Relaxed structures from a DFT study of Mo on Se's site in free-standing monolayer 2H-MoSe2

They can include metastable forms and reference structures, such as a clean host or a free molecule. Learned potentials proposed many of the starting structures, and made any amorphous part.

A slab (Mo37Se71, charge +2), relaxed in r2SCAN+rVV10:
108
Lattice="19.822 0 0 -9.911 17.1663 0 0 0 19" pbc="T T F"
Se 0.01 1.902 7.685
Se 3.377 1.868 7.841
Se 1.641 4.863 7.818
Se -8.19 16.17 7.843
Se 8.172 16.175 7.819
Se 16.547 1.923 7.938
Se -1.651 4.737 7.938
Se 4.975 4.772 7.934
Se 3.313 7.646 7.946
Se -0.016 7.669 7.937
Se 6.598 13.335 7.946
Se 9.918 13.333 7.935
Se 4.914 16.208 7.937
Se 6.624 1.92 7.974
Se 9.922 1.917 7.994
Se 13.228 1.921 7.984
Se 8.277 4.769 7.983
Se 11.575 4.769 7.997
Se 14.871 4.766 7.98
Se -3.309 7.612 7.984
Se 6.62 7.63 7.969
Se 9.924 7.622 7.988
Se 13.221 7.619 7.997
Se -4.958 10.477 7.995
Se -1.666 10.498 7.982
Se 1.646 10.504 7.965
Se 4.957 10.49 7.965
Se 8.265 10.48 7.969
Se 11.572 10.476 7.983
Se -6.61 13.332 7.975
Se -3.309 13.347 7.989
Se -0.011 13.358 7.983
Se 3.289 13.351 7.965
Se -4.923 16.194 7.958
Se -1.65 16.22 7.988
Se 1.639 16.222 7.982
Mo -0.004 0.007 9.367
Mo 1.645 2.862 9.365
Mo 3.297 0.004 9.564
Mo 6.594 0.011 9.635
Mo 9.908 0.009 9.65
Mo 13.219 0.005 9.629
Mo 16.516 0.005 9.551
Mo -1.484 2.765 9.561
Mo 4.921 2.87 9.588
Mo 8.26 2.868 9.647
Mo 14.911 2.862 9.627
Mo -3.282 5.684 9.627
Mo -0.006 5.722 9.551
Mo 3.294 5.699 9.564
Mo 6.606 5.72 9.624
Mo -1.654 8.577 9.629
Mo 1.649 8.58 9.606
Mo 4.958 8.579 9.621
Mo 8.266 8.58 9.637
Mo -0.005 11.445 9.636
Mo 3.305 11.444 9.625
Mo 6.613 11.444 9.621
Mo 9.913 11.447 9.624
Mo 13.209 11.441 9.647
Mo -4.971 14.312 9.635
Mo -1.662 14.311 9.646
Mo 1.649 14.31 9.636
Mo 4.957 14.309 9.606
Mo 8.274 14.325 9.565
Mo 11.538 14.333 9.589
Mo 11.579 2.864 9.654
Mo 9.918 5.721 9.652
Mo 13.23 5.714 9.656
Mo 11.567 8.578 9.652
Mo 14.872 8.568 9.654
Mo -3.313 11.443 9.65
Mo 0.52 1.611 11.158
Se 3.195 1.899 11.248
Se 16.642 1.88 11.238
Se -1.567 4.676 11.238
Se 1.591 4.677 11.164
Se 8.308 16.309 11.165
Se 6.568 1.928 11.279
Se 9.916 1.914 11.309
Se 13.257 1.906 11.295
Se 14.901 4.749 11.302
Se 4.926 4.771 11.254
Se 8.251 4.775 11.302
Se 11.574 4.767 11.315
Se -3.281 7.594 11.295
Se 0.007 7.603 11.253
Se 3.292 7.594 11.252
Se 6.603 7.627 11.287
Se 9.91 7.63 11.309
Se 13.222 7.621 11.315
Se -4.959 10.484 11.31
Se -1.651 10.482 11.297
Se 1.655 10.48 11.281
Se 4.958 10.489 11.281
Se 8.259 10.496 11.287
Se 11.553 10.495 11.303
Se -6.645 13.376 11.28
Se -3.319 13.357 11.302
Se -0.001 13.352 11.297
Se 3.315 13.355 11.281
Se 6.632 13.38 11.252
Se 9.895 13.376 11.254
Se -4.983 16.229 11.273
Se -1.664 16.224 11.302
Se 1.66 16.217 11.297
Se 4.982 16.22 11.253
Se -8.307 16.315 11.25

A slab (Mo37Se71, charge +2), relaxed in r2SCAN+rVV10:
108
Lattice="19.822 0 0 -9.911 17.1663 0 0 0 19" pbc="T T F"
Se 0 1.907 7.682
Se 3.353 1.876 7.889
Se 16.477 1.879 7.895
Se -1.649 4.819 7.896
Se 1.649 4.827 7.888
Se -8.212 16.188 7.895
Se 8.212 16.189 7.893
Se 6.622 1.913 7.976
Se 9.913 1.913 7.993
Se 13.204 1.913 7.977
Se 4.966 4.774 7.961
Se 8.266 4.773 7.99
Se 11.561 4.773 7.992
Se 14.859 4.773 7.965
Se -3.314 7.636 7.979
Se 3.316 7.639 7.975
Se 6.615 7.632 7.99
Se 9.913 7.63 7.996
Se 13.21 7.631 7.993
Se -0.001 7.681 7.952
Se -4.96 10.487 7.995
Se -1.657 10.499 7.988
Se 1.657 10.5 7.987
Se 4.962 10.488 7.992
Se 8.262 10.485 7.991
Se 11.563 10.485 7.993
Se -6.606 13.338 7.979
Se -3.298 13.342 7.988
Se 3.298 13.343 7.986
Se 6.606 13.338 7.976
Se 9.912 13.341 7.964
Se 0 13.351 7.992
Se -4.91 16.186 7.952
Se -1.641 16.212 7.987
Se 1.642 16.212 7.987
Se 4.912 16.187 7.95
Mo 0 0.09 9.474
Mo -1.571 2.814 9.477
Mo 1.582 2.821 9.463
Mo 6.607 0.003 9.633
Mo 13.216 0.002 9.633
Mo 4.934 2.861 9.604
Mo 8.257 2.866 9.648
Mo 11.568 2.865 9.649
Mo 14.891 2.861 9.607
Mo -3.29 5.7 9.609
Mo 0 5.739 9.563
Mo 3.293 5.703 9.604
Mo 6.603 5.719 9.642
Mo 13.221 5.719 9.646
Mo -1.653 8.58 9.635
Mo 1.655 8.581 9.633
Mo 4.959 8.578 9.648
Mo 0 11.442 9.649
Mo 3.309 11.441 9.65
Mo 6.614 11.445 9.649
Mo 9.912 11.45 9.645
Mo -8.271 14.326 9.609
Mo -4.958 14.305 9.635
Mo -1.653 14.306 9.649
Mo 1.654 14.306 9.649
Mo 4.959 14.305 9.632
Mo 8.271 14.325 9.606
Mo -6.592 17.157 9.563
Mo 6.593 17.157 9.563
Mo 9.912 0.006 9.65
Mo 9.912 5.724 9.655
Mo 8.262 8.582 9.655
Mo 11.562 8.582 9.656
Mo 14.865 8.577 9.651
Mo -3.308 11.441 9.652
Mo 13.209 11.445 9.651
Mo 0.022 1.914 11.145
Se 3.212 1.891 11.219
Se 16.611 1.888 11.221
Se -1.587 4.696 11.225
Se 1.593 4.698 11.218
Se -8.289 16.304 11.225
Se 8.29 16.3 11.219
Se 6.577 1.914 11.286
Se 9.912 1.913 11.309
Se 13.246 1.913 11.288
Se 4.934 4.756 11.278
Se 8.253 4.769 11.309
Se 11.57 4.769 11.311
Se 14.89 4.754 11.283
Se -3.292 7.599 11.29
Se 0.002 7.612 11.272
Se 3.295 7.6 11.286
Se 6.606 7.623 11.309
Se 9.912 7.629 11.318
Se 13.218 7.623 11.312
Se -4.96 10.488 11.311
Se -1.653 10.482 11.305
Se 1.655 10.482 11.304
Se 4.961 10.488 11.308
Se 8.264 10.496 11.31
Se 11.559 10.496 11.311
Se -6.628 13.376 11.289
Se -3.311 13.354 11.305
Se 0.001 13.352 11.308
Se 3.312 13.354 11.303
Se 6.628 13.375 11.287
Se 9.91 13.378 11.282
Se -4.969 16.222 11.272
Se -1.658 16.219 11.304
Se 1.659 16.218 11.304
Se 4.97 16.22 11.271

A slab (Mo37Se71, charge +2, net moment 2 μB), relaxed in r2SCAN+rVV10:
108
Lattice="19.822 0 0 -9.911 17.1663 0 0 0 19" pbc="T T F"
Se 0.008 1.903 7.692
Se 3.367 1.876 7.836
Se 1.645 4.832 7.839
Se -8.201 16.173 7.836
Se 8.201 16.186 7.839
Se 16.535 1.926 7.91
Se -1.66 4.745 7.91
Se 4.968 4.771 7.941
Se -0.009 7.652 7.938
Se 9.915 13.339 7.94
Se -4.911 16.187 7.923
Se 4.932 16.209 7.938
Se 6.618 1.923 7.96
Se 9.919 1.916 7.981
Se 13.219 1.918 7.966
Se 8.265 4.772 7.98
Se 11.564 4.774 7.984
Se 14.863 4.77 7.963
Se -3.311 7.621 7.965
Se 3.311 7.633 7.958
Se 6.613 7.632 7.978
Se 9.915 7.627 7.988
Se 13.21 7.625 7.984
Se -4.959 10.479 7.981
Se -1.659 10.49 7.968
Se 1.654 10.497 7.964
Se 4.962 10.486 7.975
Se 8.26 10.484 7.978
Se 11.562 10.483 7.98
Se -6.616 13.334 7.96
Se -3.299 13.341 7.965
Se 3.299 13.346 7.964
Se 6.607 13.343 7.958
Se 0.002 13.35 7.971
Se -1.64 16.214 7.966
Se 1.648 16.219 7.968
Mo 0.023 0.046 9.381
Mo 1.625 2.818 9.381
Mo 16.53 0.022 9.55
Mo -1.516 2.783 9.525
Mo -0.014 5.701 9.55
Mo -6.596 17.159 9.533
Mo 6.603 0.005 9.609
Mo 9.911 0.003 9.633
Mo 13.223 0.007 9.618
Mo 4.916 2.862 9.583
Mo 8.257 2.865 9.636
Mo 11.576 2.867 9.64
Mo 14.899 2.86 9.608
Mo -3.287 5.695 9.608
Mo 3.289 5.686 9.579
Mo 6.6 5.718 9.63
Mo 9.91 5.721 9.647
Mo 13.222 5.717 9.641
Mo -1.654 8.572 9.618
Mo 1.648 8.578 9.611
Mo 4.953 8.575 9.633
Mo 8.262 8.581 9.644
Mo 11.564 8.584 9.647
Mo 14.867 8.568 9.64
Mo -3.306 11.442 9.633
Mo -0.003 11.438 9.627
Mo 3.308 11.442 9.629
Mo 13.21 11.444 9.636
Mo 6.613 11.45 9.632
Mo 9.91 11.452 9.63
Mo -8.28 14.338 9.583
Mo -4.963 14.306 9.609
Mo -1.653 14.306 9.626
Mo 1.656 14.31 9.627
Mo 4.958 14.311 9.61
Mo 8.283 14.336 9.578
Se 3.176 1.869 11.232
Se 16.638 1.905 11.222
Se 1.573 4.648 11.174
Se -1.591 4.667 11.222
Se 0 7.589 11.248
Se -4.972 16.222 11.244
Se 4.991 16.233 11.248
Se -8.29 16.342 11.233
Se 8.324 16.34 11.174
Mo 0.482 1.63 11.296
Se 6.567 1.916 11.264
Se 9.915 1.909 11.294
Se 13.251 1.908 11.282
Se 4.923 4.753 11.26
Se 8.248 4.766 11.3
Se 11.571 4.768 11.305
Se 14.896 4.751 11.281
Se -3.287 7.597 11.282
Se 3.283 7.586 11.262
Se 6.6 7.624 11.296
Se 9.912 7.629 11.308
Se 13.219 7.623 11.305
Se -4.955 10.486 11.294
Se -1.652 10.478 11.286
Se 1.652 10.479 11.282
Se 4.958 10.489 11.29
Se 8.26 10.499 11.296
Se 11.559 10.501 11.3
Se -6.635 13.382 11.264
Se -3.314 13.358 11.282
Se 0.002 13.35 11.284
Se 3.313 13.357 11.282
Se 6.635 13.391 11.262
Se 9.908 13.387 11.26
Se -1.663 16.218 11.282
Se 1.663 16.219 11.286

A slab (Mo37Se71, charge +2), relaxed in r2SCAN+rVV10:
108
Lattice="19.822 0 0 -9.911 17.1663 0 0 0 19" pbc="T T F"
Se 3.398 1.878 7.775
Se 16.43 1.879 7.781
Se -1.672 4.858 7.781
Se 1.673 4.865 7.775
Se -8.189 16.147 7.777
Se 8.187 16.146 7.777
Se 6.646 1.908 7.881
Se 9.912 1.905 7.901
Se 13.179 1.908 7.883
Se 4.981 4.782 7.879
Se 8.272 4.771 7.891
Se 11.554 4.771 7.892
Se 14.844 4.781 7.882
Se 6.617 7.637 7.891
Se 9.912 7.629 7.897
Se 13.208 7.636 7.893
Se -3.322 7.659 7.883
Se 0 7.658 7.898
Se 3.324 7.662 7.88
Se -4.953 10.491 7.901
Se -1.653 10.499 7.903
Se 1.652 10.499 7.902
Se 4.954 10.491 7.899
Se 8.257 10.479 7.891
Se 11.566 10.479 7.892
Se -6.589 13.318 7.883
Se -3.297 13.346 7.903
Se 3.296 13.346 7.902
Se 6.589 13.318 7.881
Se 9.911 13.323 7.88
Se 0 13.351 7.911
Se -4.931 16.198 7.898
Se -1.644 16.208 7.903
Se 1.644 16.208 7.903
Se 4.93 16.198 7.897
Se 0.002 1.907 8.007
Mo 1.853 2.977 9.406
Mo 17.98 2.97 9.418
Mo 9.91 16.938 9.41
Mo 3.286 0.01 9.507
Mo 16.535 0.009 9.508
Mo 4.978 2.853 9.521
Mo 14.846 2.852 9.523
Mo -3.306 5.743 9.524
Mo 0.001 5.702 9.508
Mo 3.309 5.745 9.52
Mo 6.62 5.729 9.546
Mo 13.204 5.728 9.548
Mo 9.912 11.43 9.547
Mo -8.242 14.291 9.522
Mo 8.241 14.289 9.521
Mo 6.615 0.01 9.553
Mo 9.911 0.001 9.565
Mo 13.207 0.009 9.554
Mo 8.266 2.866 9.557
Mo 11.557 2.866 9.557
Mo 9.912 5.724 9.557
Mo -1.664 8.585 9.554
Mo 1.665 8.585 9.553
Mo 4.964 8.586 9.556
Mo 8.262 8.582 9.556
Mo 11.562 8.581 9.557
Mo 14.859 8.585 9.558
Mo -3.305 11.443 9.566
Mo 0 11.441 9.567
Mo 3.305 11.443 9.564
Mo 6.609 11.435 9.556
Mo 13.213 11.435 9.558
Mo -4.96 14.294 9.554
Mo -1.655 14.306 9.567
Mo 1.654 14.306 9.567
Mo 4.96 14.293 9.553
Mo 0.014 1.904 10.637
Se 3.292 1.908 11.178
Se 6.609 1.916 11.211
Se 9.911 1.912 11.221
Se 13.214 1.915 11.212
Se 16.531 1.905 11.181
Se -1.644 4.757 11.182
Se 1.648 4.758 11.177
Se 4.961 4.771 11.179
Se 8.262 4.774 11.216
Se 11.561 4.773 11.217
Se 14.863 4.77 11.182
Se -3.311 7.625 11.212
Se 0.001 7.61 11.187
Se 3.313 7.626 11.21
Se 6.614 7.628 11.216
Se 9.912 7.629 11.218
Se 13.21 7.628 11.217
Se -4.96 10.487 11.222
Se -1.653 10.484 11.224
Se 1.654 10.484 11.223
Se 4.96 10.488 11.22
Se 8.263 10.486 11.216
Se 11.559 10.486 11.217
Se -6.615 13.346 11.211
Se 6.614 13.345 11.21
Se 9.911 13.346 11.18
Se -3.31 13.353 11.224
Se 0 13.351 11.225
Se 3.31 13.352 11.223
Se -8.266 16.224 11.18
Se -4.972 16.223 11.186
Se -1.656 16.217 11.224
Se 1.656 16.216 11.224
Se 4.971 16.221 11.187
Se 8.265 16.221 11.178

A slab (Mo37Se71, charge +2, net moment 4 μB), relaxed in r2SCAN+rVV10:
108
Lattice="19.822 0 0 -9.911 17.1663 0 0 0 19" pbc="T T F"
Se 0.001 1.915 7.661
Se 3.316 1.921 7.805
Se 16.505 1.92 7.807
Se -1.66 4.772 7.798
Se 1.661 4.772 7.796
Se -8.201 16.183 7.756
Se -4.923 16.208 7.84
Se 4.921 16.207 7.838
Se 8.199 16.181 7.756
Se 6.613 1.917 7.863
Se 9.911 1.919 7.882
Se 13.209 1.917 7.863
Se 4.964 4.779 7.865
Se 8.264 4.775 7.887
Se 11.559 4.775 7.888
Se 14.86 4.779 7.867
Se -3.313 7.624 7.876
Se 0 7.635 7.861
Se 3.312 7.625 7.873
Se 6.61 7.633 7.888
Se 9.912 7.636 7.894
Se 13.213 7.633 7.89
Se -4.959 10.488 7.889
Se -1.654 10.487 7.877
Se 1.652 10.487 7.876
Se 4.958 10.487 7.886
Se 8.263 10.488 7.888
Se 11.56 10.489 7.889
Se -6.609 13.341 7.873
Se -3.304 13.343 7.873
Se 3.302 13.343 7.871
Se 6.607 13.34 7.871
Se 9.912 13.35 7.853
Se -0.001 13.35 7.877
Se -1.643 16.213 7.872
Se 1.641 16.213 7.872
Mo -0.001 0.031 9.31
Mo -1.571 2.832 9.404
Mo 1.574 2.834 9.402
Mo 3.304 0.011 9.458
Mo 6.609 0.008 9.52
Mo 9.91 0.008 9.536
Mo 13.213 0.007 9.519
Mo 16.515 0.008 9.457
Mo 4.943 2.867 9.507
Mo 8.25 2.863 9.541
Mo 11.572 2.863 9.541
Mo 14.879 2.866 9.508
Mo -3.281 5.694 9.515
Mo 0 5.678 9.476
Mo 3.282 5.695 9.513
Mo 6.606 5.724 9.543
Mo 13.217 5.723 9.544
Mo -4.953 8.578 9.548
Mo -1.657 8.571 9.529
Mo 1.657 8.572 9.528
Mo 4.953 8.578 9.546
Mo -3.302 11.442 9.541
Mo -0.001 11.441 9.536
Mo 3.302 11.441 9.539
Mo 6.612 11.446 9.544
Mo 13.209 11.447 9.546
Mo 9.911 11.462 9.541
Mo -8.276 14.335 9.5
Mo -4.957 14.317 9.521
Mo -1.657 14.304 9.534
Mo 1.656 14.304 9.533
Mo 4.956 14.316 9.519
Mo 8.274 14.331 9.498
Mo 9.911 5.729 9.552
Mo 8.258 8.585 9.553
Mo 11.565 8.585 9.554
Se 3.204 1.913 11.117
Se 16.619 1.909 11.118
Se -1.588 4.672 11.142
Se 1.591 4.672 11.139
Se -8.293 16.339 11.117
Se 8.289 16.332 11.114
Se 6.579 1.91 11.185
Se 9.911 1.912 11.198
Se 13.243 1.909 11.186
Se 4.935 4.758 11.182
Se 8.255 4.766 11.205
Se 11.568 4.766 11.206
Se 14.888 4.757 11.183
Se -3.289 7.597 11.19
Se 0.001 7.584 11.161
Se 3.29 7.597 11.189
Se 6.6 7.626 11.209
Se 9.911 7.635 11.215
Se 13.222 7.626 11.211
Se -4.954 10.494 11.204
Se -1.648 10.477 11.195
Se 1.648 10.477 11.194
Se 4.954 10.493 11.202
Se 8.263 10.502 11.207
Se 11.558 10.503 11.208
Se -6.626 13.386 11.177
Se -3.314 13.358 11.192
Se 0 13.353 11.192
Se 3.313 13.357 11.191
Se 6.624 13.384 11.175
Se 9.91 13.39 11.177
Se -4.974 16.238 11.158
Se -1.657 16.217 11.189
Se 1.656 16.217 11.188
Se 4.972 16.235 11.157
Mo -0.02 1.491 11.339

A slab (Mo37Se71, net moment 2 μB), relaxed in r2SCAN+rVV10:
108
Lattice="19.822 0 0 -9.911 17.1663 0 0 0 19" pbc="T T F"
Se -0.001 1.919 7.698
Se 3.347 1.899 7.833
Se 16.479 1.903 7.837
Se -8.208 16.19 7.824
Se 8.211 16.195 7.827
Se 6.623 1.913 7.917
Se 9.911 1.912 7.937
Se 13.2 1.913 7.918
Se -1.655 4.786 7.854
Se 1.651 4.787 7.853
Se 4.961 4.778 7.919
Se 8.261 4.777 7.945
Se 11.558 4.777 7.945
Se 14.857 4.779 7.916
Se -3.309 7.627 7.937
Se 0 7.643 7.917
Se 3.308 7.625 7.941
Se -1.653 10.487 7.943
Se 1.656 10.487 7.945
Se -6.608 13.342 7.93
Se -3.296 13.337 7.934
Se 0.002 13.342 7.939
Se 3.299 13.338 7.938
Se 6.61 13.346 7.936
Se 9.91 13.357 7.924
Se -4.912 16.191 7.889
Se -1.638 16.206 7.927
Se 1.641 16.206 7.928
Se 4.917 16.194 7.893
Se 6.609 7.637 7.955
Se 9.909 7.638 7.958
Se 13.21 7.637 7.952
Se -4.958 10.486 7.952
Se 4.959 10.487 7.956
Se 8.26 10.495 7.957
Se 11.56 10.495 7.955
Mo 0.005 0.071 9.383
Mo -1.609 2.809 9.435
Mo 1.611 2.804 9.429
Mo 3.327 0.006 9.502
Mo 16.498 0.011 9.507
Mo -0.003 5.704 9.533
Mo 6.614 0 9.569
Mo 9.912 0 9.59
Mo 13.21 0.001 9.572
Mo 4.945 2.86 9.55
Mo 8.257 2.862 9.593
Mo 11.565 2.863 9.593
Mo 14.877 2.863 9.551
Mo 3.287 5.69 9.567
Mo 6.602 5.721 9.599
Mo 9.91 5.726 9.609
Mo 13.218 5.722 9.597
Mo 16.531 5.694 9.564
Mo -4.952 8.577 9.607
Mo -1.65 8.572 9.591
Mo 1.649 8.571 9.592
Mo 4.951 8.576 9.611
Mo 8.258 8.59 9.616
Mo 11.562 8.59 9.615
Mo -3.303 11.44 9.602
Mo 0.001 11.437 9.601
Mo 3.304 11.44 9.606
Mo -6.609 11.453 9.606
Mo 6.61 11.454 9.61
Mo 9.911 11.464 9.605
Mo -8.264 14.34 9.557
Mo -4.952 14.308 9.575
Mo -1.65 14.303 9.592
Mo 1.652 14.303 9.593
Mo 4.955 14.31 9.58
Mo 8.268 14.346 9.561
Se 3.216 1.896 11.162
Se 6.581 1.907 11.228
Se 9.911 1.907 11.249
Se 13.241 1.909 11.229
Se 16.605 1.904 11.164
Se 1.582 4.646 11.178
Se -1.593 4.653 11.177
Se 4.932 4.746 11.231
Se 14.888 4.75 11.23
Se -3.288 7.59 11.243
Se -0.002 7.587 11.228
Se 3.286 7.588 11.246
Se -6.623 13.391 11.236
Se -3.309 13.357 11.247
Se 6.626 13.394 11.239
Se 9.913 13.404 11.232
Se -4.967 16.229 11.206
Se -1.656 16.216 11.242
Se 1.658 16.217 11.243
Se 4.97 16.233 11.211
Se -8.291 16.349 11.153
Se 8.299 16.361 11.158
Mo 0.024 1.728 11.302
Se 8.252 4.763 11.258
Se 11.569 4.764 11.257
Se 6.601 7.623 11.267
Se 9.911 7.632 11.271
Se 13.22 7.624 11.264
Se -4.954 10.491 11.262
Se -1.651 10.476 11.255
Se 1.65 10.476 11.257
Se 4.955 10.491 11.265
Se 8.262 10.508 11.268
Se 11.561 10.508 11.266
Se 0 13.35 11.252
Se 3.31 13.359 11.251

A slab (Mo37Se71), relaxed in r2SCAN+rVV10:
108
Lattice="19.822 0 0 -9.911 17.1663 0 0 0 19" pbc="T T F"
Se 3.518 1.826 7.711
Se 16.308 1.83 7.715
Se 6.704 1.88 7.874
Se 9.912 1.885 7.9
Se 13.12 1.88 7.875
Se 1.686 4.85 7.872
Se 5.003 4.793 7.904
Se 8.28 4.791 7.916
Se 11.542 4.791 7.916
Se 14.818 4.794 7.905
Se -1.69 4.854 7.868
Se -4.911 16.167 7.914
Se -1.63 16.164 7.916
Se 1.632 16.164 7.916
Se 4.914 16.168 7.915
Se -8.263 16.255 7.923
Se 8.264 16.254 7.923
Se -3.332 7.637 7.964
Se 0 7.617 7.967
Se 3.331 7.634 7.965
Se 6.623 7.67 7.952
Se 9.911 7.675 7.952
Se 13.198 7.671 7.951
Se -4.968 10.503 7.975
Se -1.655 10.458 7.977
Se 1.656 10.457 7.978
Se 4.968 10.502 7.976
Se 8.267 10.535 7.974
Se 11.554 10.535 7.974
Se -3.295 13.316 7.954
Se 0.001 13.302 7.955
Se 3.297 13.316 7.954
Se -6.616 13.368 7.96
Se 6.616 13.368 7.961
Se 9.911 13.405 7.981
Se 0 2.033 8.102
Mo 2.039 2.87 9.394
Mo 17.79 2.879 9.395
Mo 3.365 0.037 9.532
Mo 16.461 0.037 9.533
Mo 5.061 2.837 9.512
Mo 14.761 2.838 9.513
Mo -0.001 0.049 9.584
Mo 8.292 2.859 9.561
Mo 11.532 2.859 9.561
Mo -0.004 5.714 9.611
Mo 3.342 5.698 9.581
Mo 6.636 5.739 9.58
Mo 9.911 5.744 9.585
Mo 13.186 5.74 9.58
Mo 16.479 5.701 9.581
Mo -1.657 8.547 9.631
Mo 1.656 8.545 9.632
Mo 4.971 8.591 9.626
Mo 8.265 8.616 9.62
Mo 11.556 8.616 9.62
Mo 14.849 8.592 9.626
Mo -3.303 11.428 9.63
Mo 0 11.409 9.629
Mo 3.304 11.428 9.63
Mo -6.613 11.474 9.632
Mo 6.613 11.473 9.633
Mo 9.911 11.492 9.635
Mo -4.94 14.293 9.603
Mo -1.643 14.278 9.602
Mo 1.645 14.278 9.603
Mo 4.941 14.293 9.604
Mo -8.242 14.371 9.612
Mo 8.243 14.372 9.613
Mo 0.001 17.145 9.573
Mo -3.262 17.152 9.56
Mo 3.264 17.154 9.56
Mo 0.005 2.639 10.639
Se 3.422 1.902 11.203
Se 6.66 1.896 11.214
Se 9.912 1.895 11.228
Se 13.163 1.896 11.215
Se 16.403 1.905 11.201
Se 5.01 4.731 11.208
Se 14.812 4.732 11.207
Se 8.275 4.766 11.232
Se 11.546 4.766 11.232
Se -4.93 16.226 11.216
Se -1.64 16.201 11.24
Se 1.642 16.201 11.24
Se 4.933 16.228 11.217
Se -8.247 16.353 11.24
Se 8.248 16.353 11.241
Se -1.66 4.674 11.253
Se 1.655 4.671 11.25
Se -3.328 7.59 11.268
Se -0.001 7.59 11.289
Se 3.328 7.587 11.269
Se 6.626 7.629 11.268
Se 9.911 7.641 11.266
Se 13.195 7.63 11.268
Se -4.966 10.498 11.287
Se -1.656 10.46 11.287
Se 1.656 10.458 11.287
Se 4.966 10.497 11.288
Se 8.265 10.523 11.289
Se 11.557 10.523 11.288
Se -3.296 13.347 11.272
Se 0.001 13.331 11.27
Se 3.297 13.347 11.273
Se -6.608 13.399 11.278
Se 6.609 13.399 11.279
Se 9.911 13.432 11.269

A slab (Mo37Se71, net moment 4 μB), relaxed in r2SCAN+rVV10:
108
Lattice="19.822 0 0 -9.911 17.1663 0 0 0 19" pbc="T T F"
Se 0.005 1.915 7.624
Se 3.353 1.888 7.68
Se 16.484 1.899 7.69
Se -1.66 4.774 7.717
Se 1.66 4.804 7.696
Se -8.269 16.209 7.719
Se 8.26 16.201 7.707
Se 6.622 1.909 7.777
Se 9.913 1.908 7.794
Se 13.204 1.91 7.777
Se 4.966 4.775 7.769
Se 8.266 4.772 7.797
Se 11.562 4.772 7.8
Se 14.861 4.773 7.778
Se -3.31 7.626 7.791
Se -0.003 7.642 7.769
Se 3.313 7.633 7.785
Se 6.613 7.635 7.801
Se 9.914 7.634 7.81
Se 13.213 7.633 7.807
Se -4.961 10.488 7.808
Se -1.657 10.489 7.796
Se 1.653 10.49 7.793
Se 4.961 10.491 7.802
Se 8.262 10.492 7.806
Se 11.562 10.492 7.809
Se -6.614 13.35 7.79
Se -3.304 13.343 7.794
Se -0.002 13.345 7.794
Se 3.301 13.343 7.789
Se 6.612 13.347 7.785
Se 9.912 13.351 7.786
Se -4.941 16.197 7.763
Se -1.647 16.207 7.786
Se 1.645 16.208 7.785
Se 4.939 16.199 7.76
Mo -0.024 0.074 9.315
Mo 1.663 2.839 9.275
Mo 18.182 2.8 9.301
Mo 3.291 0.016 9.377
Mo 6.604 0 9.432
Mo 13.216 0 9.43
Mo 16.532 0.015 9.375
Mo 4.942 2.857 9.409
Mo 8.258 2.86 9.449
Mo 14.884 2.852 9.414
Mo 0.001 5.7 9.384
Mo 3.299 5.705 9.416
Mo 6.607 5.72 9.448
Mo 16.529 5.699 9.425
Mo -1.652 8.572 9.444
Mo 1.651 8.572 9.44
Mo -8.27 14.334 9.427
Mo -4.962 14.308 9.44
Mo -1.654 14.304 9.449
Mo 1.653 14.303 9.446
Mo 4.959 14.306 9.435
Mo 8.265 14.334 9.424
Mo 0 17.164 9.447
Mo 11.567 2.86 9.45
Mo 9.913 5.722 9.461
Mo 13.219 5.718 9.454
Mo -4.952 8.577 9.462
Mo 4.955 8.58 9.456
Mo 8.26 8.586 9.465
Mo 11.564 8.586 9.468
Mo -3.305 11.442 9.458
Mo -0.001 11.438 9.452
Mo 3.304 11.442 9.453
Mo -6.612 11.454 9.462
Mo 6.611 11.453 9.457
Mo 9.91 11.455 9.459
Se 3.212 1.902 11.032
Se 16.607 1.892 11.039
Se -1.593 4.649 11.036
Se 1.601 4.666 11.033
Se -8.318 16.329 11.032
Se 8.298 16.318 11.038
Se 6.58 1.908 11.087
Se 9.912 1.904 11.106
Se 13.242 1.904 11.089
Se 14.888 4.747 11.089
Se 4.939 4.752 11.082
Se 8.254 4.763 11.111
Se 11.57 4.762 11.113
Se -3.288 7.595 11.101
Se 0 7.587 11.076
Se 3.292 7.599 11.094
Se 6.602 7.623 11.114
Se 9.911 7.629 11.122
Se 13.221 7.622 11.119
Se -4.956 10.491 11.117
Se -1.651 10.477 11.108
Se 1.651 10.477 11.105
Se 4.956 10.492 11.112
Se 8.259 10.501 11.119
Se 11.561 10.502 11.121
Se -6.626 13.385 11.101
Se -3.312 13.358 11.106
Se 0 13.35 11.105
Se 3.311 13.357 11.102
Se 6.621 13.383 11.096
Se 9.909 13.388 11.095
Se -4.986 16.233 11.069
Se -1.661 16.216 11.1
Se 1.66 16.215 11.098
Se 4.984 16.231 11.065
Mo 0.107 2.14 11.376
